Relaxed crystal structures

TlAgCd2Se4 (Cm), relaxed in r2SCAN:
{"group": "Cm", "cell": {"a": 15.985, "b": 4.352, "c": 7.528, "beta": 117.53}, "sites": [["Tl", "2a", 0, 0, 0], ["Ag", "2a", 0.4911, 0, 0.5268], ["Cd", "2a", 0.2501, 0, 0.9519], ["Cd", "2a", 0.7406, 0, 0.4242], ["Se", "2a", 0.0635, 0, 0.7346], ["Se", "2a", 0.3054, 0, 0.3366], ["Se", "2a", 0.5507, 0, 0.2475], ["Se", "2a", 0.8076, 0, 0.8272]]}

TlAgCd2Se4 (I-42m), relaxed in r2SCAN:
{"group": "I-42m", "cell": {"a": 6.168, "c": 12.204}, "sites": [["Ag", "2a", 0, 0, 0], ["Cd", "4d", 0, 0.5, 0.25], ["Tl", "2b", 0, 0, 0.5], ["Se", "8i", 0.2526, 0.2526, 0.3743]]}

AgHg2BSe4 (I-4), relaxed in r2SCAN:
{"group": "I-4", "cell": {"a": 5.806, "c": 11.448}, "sites": [["Ag", "2a", 0, 0, 0], ["Hg", "2b", 0, 0, 0.5], ["Hg", "2c", 0, 0.5, 0.25], ["B", "2d", 0, 0.5, 0.75], ["Se", "8g", 0.1991, 0.2922, 0.858]]}

AgMg2AlSe4 (I-42m), relaxed in r2SCAN:
{"group": "I-42m", "cell": {"a": 5.991, "c": 11.317}, "sites": [["Ag", "2a", 0, 0, 0], ["Mg", "4d", 0, 0.5, 0.25], ["Al", "2b", 0, 0, 0.5], ["Se", "8i", 0.2297, 0.2297, 0.3773]]}

AgMg2AlSe4 (Pmn21), relaxed in r2SCAN:
{"group": "Pmn2_1", "cell": {"a": 8.449, "b": 7.089, "c": 6.801}, "sites": [["Mg", "4b", 0.2519, 0.3279, 0], ["Ag", "2a", 0, 0.8405, 0.0012], ["Al", "2a", 0, 0.1761, 0.4991], ["Se", "4b", 0.2324, 0.3288, 0.3782], ["Se", "2a", 0, 0.8547, 0.3931], ["Se", "2a", 0, 0.1897, 0.8503]]}
